Relaxed structures from a DFT study of Ir(MeCp) adsorbed on Ir(211)

They can include metastable forms and reference structures, such as a clean host or a free molecule. Learned potentials proposed many of the starting structures, and made any amorphous part.

A slab (C6H7Ir73), relaxed in rev-vdW-DF2 with the first 36 atoms held:
86
Lattice="10.5678 0 0 -2.1136 10.3543 0 0 0 25" pbc="T T F"
Ir 9.511 0.863 6
Ir 7.397 2.589 6
Ir 5.284 4.314 6
Ir 3.17 6.04 6
Ir 1.057 7.766 6
Ir -1.057 9.492 6
Ir 3.523 0 6.788
Ir 1.409 1.726 6.788
Ir -0.705 3.451 6.788
Ir 7.75 5.177 6.788
Ir 5.636 6.903 6.788
Ir 3.523 8.629 6.788
Ir 5.988 0.863 7.575
Ir 3.875 2.589 7.575
Ir 1.761 4.314 7.575
Ir -0.352 6.04 7.575
Ir 8.102 7.766 7.575
Ir 5.988 9.492 7.575
Ir 0 0 8.363
Ir 8.454 1.726 8.363
Ir 6.341 3.451 8.363
Ir 4.227 5.177 8.363
Ir 2.114 6.903 8.363
Ir 0 8.629 8.363
Ir 2.466 0.863 9.151
Ir 0.352 2.589 9.151
Ir 8.806 4.314 9.151
Ir 6.693 6.04 9.151
Ir 4.579 7.766 9.151
Ir 2.466 9.492 9.151
Ir 7.045 0 9.938
Ir 4.932 1.726 9.938
Ir 2.818 3.451 9.938
Ir 0.705 5.177 9.938
Ir -1.409 6.903 9.938
Ir 7.045 8.629 9.938
Ir 9.499 0.848 10.716
Ir 7.386 2.567 10.717
Ir 5.277 4.292 10.704
Ir 3.154 6.02 10.723
Ir 1.036 7.754 10.704
Ir -1.075 9.477 10.717
Ir 1.389 1.698 11.459
Ir 9.841 3.426 11.459
Ir 7.737 5.151 11.456
Ir 5.607 6.869 11.468
Ir 3.496 8.593 11.47
Ir 1.386 10.336 11.457
Ir 1.757 4.31 12.233
Ir 5.996 0.869 12.255
Ir 3.873 2.605 12.26
Ir -0.336 6.043 12.258
Ir 8.107 7.775 12.253
Ir 5.981 9.483 12.263
Ir 0.003 0.002 13.149
Ir 8.455 1.73 13.149
Ir 6.331 3.452 13.129
Ir 0.003 8.62 13.13
Ir 4.252 5.173 13.169
Ir 2.104 6.927 13.168
Ir 2.454 0.849 13.782
Ir 0.347 2.583 13.779
Ir 8.796 4.301 13.78
Ir 6.72 6.023 13.787
Ir 4.57 7.751 13.82
Ir 2.442 9.513 13.789
Ir 4.873 1.658 14.503
Ir 2.768 3.397 14.514
Ir 0.659 5.118 14.512
Ir 9.105 6.833 14.501
Ir 7.003 8.56 14.502
Ir 4.871 10.296 14.504
Ir 3.097 5.952 15.403
H 6.459 5.384 16.618
H 5.02 7.758 16.818
H 5.579 3.858 16.871
C 4.224 7.041 17.009
H 2.373 8.336 16.988
C 2.822 7.354 17.117
C 5.701 4.887 17.244
C 4.408 5.627 17.211
C 3.099 5.074 17.442
C 2.127 6.136 17.4
H 1.054 6.031 17.54
H 2.887 4.024 17.63
H 6.087 4.841 18.276

A slab (C6H7Ir73), relaxed in rev-vdW-DF2 with the first 36 atoms held:
86
Lattice="10.5678 0 0 -2.1136 10.3543 0 0 0 25" pbc="T T F"
Ir 9.511 0.863 6
Ir 7.397 2.589 6
Ir 5.284 4.314 6
Ir 3.17 6.04 6
Ir 1.057 7.766 6
Ir -1.057 9.492 6
Ir 3.523 0 6.788
Ir 1.409 1.726 6.788
Ir -0.705 3.451 6.788
Ir 7.75 5.177 6.788
Ir 5.636 6.903 6.788
Ir 3.523 8.629 6.788
Ir 5.988 0.863 7.575
Ir 3.875 2.589 7.575
Ir 1.761 4.314 7.575
Ir -0.352 6.04 7.575
Ir 8.102 7.766 7.575
Ir 5.988 9.492 7.575
Ir 0 0 8.363
Ir 8.454 1.726 8.363
Ir 6.341 3.451 8.363
Ir 4.227 5.177 8.363
Ir 2.114 6.903 8.363
Ir 0 8.629 8.363
Ir 2.466 0.863 9.151
Ir 0.352 2.589 9.151
Ir 8.806 4.314 9.151
Ir 6.693 6.04 9.151
Ir 4.579 7.766 9.151
Ir 2.466 9.492 9.151
Ir 7.045 0 9.938
Ir 4.932 1.726 9.938
Ir 2.818 3.451 9.938
Ir 0.705 5.177 9.938
Ir -1.409 6.903 9.938
Ir 7.045 8.629 9.938
Ir 9.494 0.843 10.723
Ir 7.377 2.577 10.704
Ir 5.266 4.299 10.717
Ir 3.158 6.025 10.716
Ir 1.046 7.745 10.717
Ir -1.064 9.469 10.704
Ir 1.379 1.692 11.469
Ir 9.836 3.416 11.47
Ir 7.727 5.159 11.457
Ir 5.616 6.875 11.459
Ir 3.5 8.603 11.459
Ir 1.396 10.328 11.456
Ir 5.984 9.487 12.233
Ir 6.005 0.866 12.258
Ir 3.88 2.598 12.253
Ir 1.753 4.306 12.263
Ir -0.345 6.046 12.255
Ir 8.101 7.782 12.26
Ir 6.344 3.442 13.13
Ir 4.231 5.179 13.149
Ir 2.114 6.907 13.149
Ir -0.01 8.629 13.129
Ir 8.445 1.749 13.167
Ir -2.089 10.35 13.17
Ir 2.493 0.846 13.787
Ir 0.342 2.573 13.822
Ir 8.783 4.336 13.789
Ir 6.682 6.026 13.781
Ir 4.574 7.759 13.779
Ir 2.455 9.478 13.78
Ir 4.878 1.656 14.501
Ir 2.775 3.382 14.502
Ir 0.643 5.119 14.504
Ir 9.1 6.836 14.503
Ir 6.995 8.574 14.514
Ir 4.885 10.294 14.512
Ir 9.436 0.774 15.403
H 2.258 0.374 16.616
H 0.693 2.668 16.83
H -0.653 9.156 16.861
C -0.063 1.908 17.015
H 8.586 3.101 17.005
C 9.088 2.144 17.126
C 0.197 0.503 17.208
C -0.587 10.187 17.238
C 8.461 0.888 17.4
C 7.375 10.234 17.436
H 7.396 0.723 17.542
H 7.221 9.173 17.618
H -0.199 10.157 18.27

A slab (C6H7Ir73), relaxed in rev-vdW-DF2 with the first 36 atoms held:
86
Lattice="10.5678 0 0 -2.1136 10.3543 0 0 0 25" pbc="T T F"
Ir 9.511 0.863 6
Ir 7.397 2.589 6
Ir 5.284 4.314 6
Ir 3.17 6.04 6
Ir 1.057 7.766 6
Ir -1.057 9.492 6
Ir 3.523 0 6.788
Ir 1.409 1.726 6.788
Ir -0.705 3.451 6.788
Ir 7.75 5.177 6.788
Ir 5.636 6.903 6.788
Ir 3.523 8.629 6.788
Ir 5.988 0.863 7.575
Ir 3.875 2.589 7.575
Ir 1.761 4.314 7.575
Ir -0.352 6.04 7.575
Ir 8.102 7.766 7.575
Ir 5.988 9.492 7.575
Ir 0 0 8.363
Ir 8.454 1.726 8.363
Ir 6.341 3.451 8.363
Ir 4.227 5.177 8.363
Ir 2.114 6.903 8.363
Ir 0 8.629 8.363
Ir 2.466 0.863 9.151
Ir 0.352 2.589 9.151
Ir 8.806 4.314 9.151
Ir 6.693 6.04 9.151
Ir 4.579 7.766 9.151
Ir 2.466 9.492 9.151
Ir 7.045 0 9.938
Ir 4.932 1.726 9.938
Ir 2.818 3.451 9.938
Ir 0.705 5.177 9.938
Ir -1.409 6.903 9.938
Ir 7.045 8.629 9.938
Ir 9.493 0.848 10.717
Ir 7.385 2.574 10.716
Ir 5.272 4.294 10.717
Ir 3.163 6.018 10.704
Ir 1.04 7.746 10.724
Ir -1.077 9.48 10.705
Ir 1.386 1.708 11.456
Ir 9.843 3.424 11.459
Ir 7.726 5.152 11.46
Ir 5.623 6.877 11.456
Ir 3.493 8.594 11.469
Ir 1.381 10.319 11.468
Ir -0.356 6.034 12.234
Ir 5.981 0.854 12.263
Ir 3.881 2.594 12.254
Ir 1.761 4.33 12.258
Ir 8.118 7.768 12.258
Ir 5.993 9.5 12.253
Ir 8.458 1.728 13.149
Ir 6.343 3.456 13.149
Ir 4.217 5.178 13.131
Ir -2.111 10.344 13.132
Ir 2.138 6.898 13.168
Ir -0.009 8.655 13.173
Ir 2.443 0.885 13.789
Ir 0.341 2.575 13.781
Ir 8.802 4.308 13.779
Ir 6.68 6.027 13.781
Ir 4.605 7.747 13.789
Ir 2.457 9.481 13.816
Ir 4.872 1.671 14.503
Ir 2.759 3.384 14.502
Ir 0.655 5.12 14.514
Ir 9.121 6.844 14.509
Ir 6.99 8.558 14.5
Ir 4.889 10.284 14.502
Ir 0.981 7.668 15.405
H 2.549 9.826 16.759
H 3.466 7.276 16.944
C 1.947 8.947 16.973
C 2.437 7.599 17.091
C 0.529 8.928 17.195
H -0.138 9.787 17.151
C 1.323 6.761 17.416
C 0.134 7.577 17.491
H 8.56 7.764 17.495
H 1.362 5.686 17.577
H 9.154 6.086 17.588
C -1.222 7.119 17.911
H -1.296 7.15 19.012

A slab (C6H7Ir73), relaxed in rev-vdW-DF2 with the first 36 atoms held:
86
Lattice="10.5678 0 0 -2.1136 10.3543 0 0 0 25" pbc="T T F"
Ir 9.511 0.863 6
Ir 7.397 2.589 6
Ir 5.284 4.314 6
Ir 3.17 6.04 6
Ir 1.057 7.766 6
Ir -1.057 9.492 6
Ir 3.523 0 6.788
Ir 1.409 1.726 6.788
Ir -0.705 3.451 6.788
Ir 7.75 5.177 6.788
Ir 5.636 6.903 6.788
Ir 3.523 8.629 6.788
Ir 5.988 0.863 7.575
Ir 3.875 2.589 7.575
Ir 1.761 4.314 7.575
Ir -0.352 6.04 7.575
Ir 8.102 7.766 7.575
Ir 5.988 9.492 7.575
Ir 0 0 8.363
Ir 8.454 1.726 8.363
Ir 6.341 3.451 8.363
Ir 4.227 5.177 8.363
Ir 2.114 6.903 8.363
Ir 0 8.629 8.363
Ir 2.466 0.863 9.151
Ir 0.352 2.589 9.151
Ir 8.806 4.314 9.151
Ir 6.693 6.04 9.151
Ir 4.579 7.766 9.151
Ir 2.466 9.492 9.151
Ir 7.045 0 9.938
Ir 4.932 1.726 9.938
Ir 2.818 3.451 9.938
Ir 0.705 5.177 9.938
Ir -1.409 6.903 9.938
Ir 7.045 8.629 9.938
Ir 9.501 0.838 10.695
Ir 7.387 2.564 10.717
Ir 5.266 4.299 10.713
Ir 3.149 6.026 10.712
Ir 1.049 7.752 10.713
Ir -1.068 9.473 10.715
Ir 1.394 1.7 11.465
Ir 9.837 3.424 11.476
Ir 7.735 5.147 11.469
Ir 5.615 6.885 11.455
Ir 3.503 8.613 11.462
Ir 1.393 10.33 11.461
Ir 5.959 0.873 12.275
Ir 3.884 2.587 12.261
Ir 1.771 4.313 12.275
Ir -0.35 6.044 12.252
Ir 8.121 7.775 12.255
Ir 5.982 9.51 12.261
Ir 10.565 0 13.125
Ir 6.326 3.491 13.087
Ir 4.235 5.175 13.114
Ir 8.481 1.714 13.155
Ir 2.115 6.903 13.15
Ir 0.001 8.632 13.157
Ir 2.464 0.847 13.777
Ir 0.354 2.569 13.79
Ir 6.678 6.065 13.779
Ir 4.572 7.748 13.781
Ir 2.46 9.467 13.782
Ir 8.778 4.296 13.871
Ir 2.748 3.417 14.505
Ir 0.642 5.097 14.501
Ir 9.092 6.833 14.503
Ir 6.993 8.562 14.501
Ir 4.925 10.282 14.512
Ir 4.878 1.687 14.639
Ir 7.332 2.473 15.316
C 4.688 2.874 16.459
H 5.947 4.777 16.477
C 5.932 3.694 16.604
C 5.052 1.501 16.796
H 3.712 3.298 16.755
H 3.111 0.612 17.108
C 6.509 1.565 17.161
H 2.354 9.825 17.24
C 6.91 2.943 17.338
C 4.147 0.501 17.457
H 7.022 0.713 17.612
H 7.752 3.329 17.913
H 4.169 0.641 18.553

A slab (C6H7Ir73), relaxed in rev-vdW-DF2 with the first 36 atoms held:
86
Lattice="10.5678 0 0 -2.1136 10.3543 0 0 0 25" pbc="T T F"
Ir 9.511 0.863 6
Ir 7.397 2.589 6
Ir 5.284 4.314 6
Ir 3.17 6.04 6
Ir 1.057 7.766 6
Ir -1.057 9.492 6
Ir 3.523 0 6.788
Ir 1.409 1.726 6.788
Ir -0.705 3.451 6.788
Ir 7.75 5.177 6.788
Ir 5.636 6.903 6.788
Ir 3.523 8.629 6.788
Ir 5.988 0.863 7.575
Ir 3.875 2.589 7.575
Ir 1.761 4.314 7.575
Ir -0.352 6.04 7.575
Ir 8.102 7.766 7.575
Ir 5.988 9.492 7.575
Ir 0 0 8.363
Ir 8.454 1.726 8.363
Ir 6.341 3.451 8.363
Ir 4.227 5.177 8.363
Ir 2.114 6.903 8.363
Ir 0 8.629 8.363
Ir 2.466 0.863 9.151
Ir 0.352 2.589 9.151
Ir 8.806 4.314 9.151
Ir 6.693 6.04 9.151
Ir 4.579 7.766 9.151
Ir 2.466 9.492 9.151
Ir 7.045 0 9.938
Ir 4.932 1.726 9.938
Ir 2.818 3.451 9.938
Ir 0.705 5.177 9.938
Ir -1.409 6.903 9.938
Ir 7.045 8.629 9.938
Ir 9.494 0.843 10.724
Ir 7.377 2.577 10.705
Ir 5.266 4.3 10.717
Ir 3.158 6.025 10.716
Ir 1.045 7.745 10.717
Ir -1.065 9.469 10.704
Ir 1.379 1.691 11.469
Ir 9.836 3.416 11.469
Ir 7.726 5.159 11.456
Ir 5.616 6.875 11.459
Ir 3.499 8.603 11.46
Ir 1.396 10.328 11.456
Ir 5.984 9.486 12.233
Ir 6.005 0.865 12.258
Ir 3.879 2.597 12.253
Ir 1.754 4.306 12.263
Ir -0.346 6.046 12.254
Ir 8.101 7.782 12.259
Ir 6.344 3.442 13.132
Ir 4.231 5.179 13.149
Ir 2.115 6.907 13.149
Ir -0.01 8.63 13.131
Ir 8.445 1.752 13.172
Ir -2.09 10.35 13.169
Ir 2.492 0.844 13.788
Ir 0.344 2.578 13.816
Ir 8.784 4.336 13.789
Ir 6.682 6.026 13.781
Ir 4.574 7.759 13.779
Ir 2.453 9.478 13.781
Ir 4.876 1.656 14.5
Ir 2.776 3.382 14.502
Ir 0.645 5.122 14.503
Ir 9.1 6.836 14.502
Ir 6.995 8.572 14.515
Ir 4.894 10.295 14.509
Ir 9.433 0.767 15.406
H 0.604 2.8 16.748
H 1.282 0.18 16.985
C -0.077 1.982 16.966
C 0.286 0.599 17.111
H 8.489 3.012 17.101
C 9.072 2.096 17.17
C 7.548 10.226 17.432
C 8.552 0.795 17.485
H 6.438 1.187 17.467
H 7.485 9.155 17.613
H 4.753 9.814 17.584
C 7.155 0.474 17.898
H 7.075 0.526 18.997
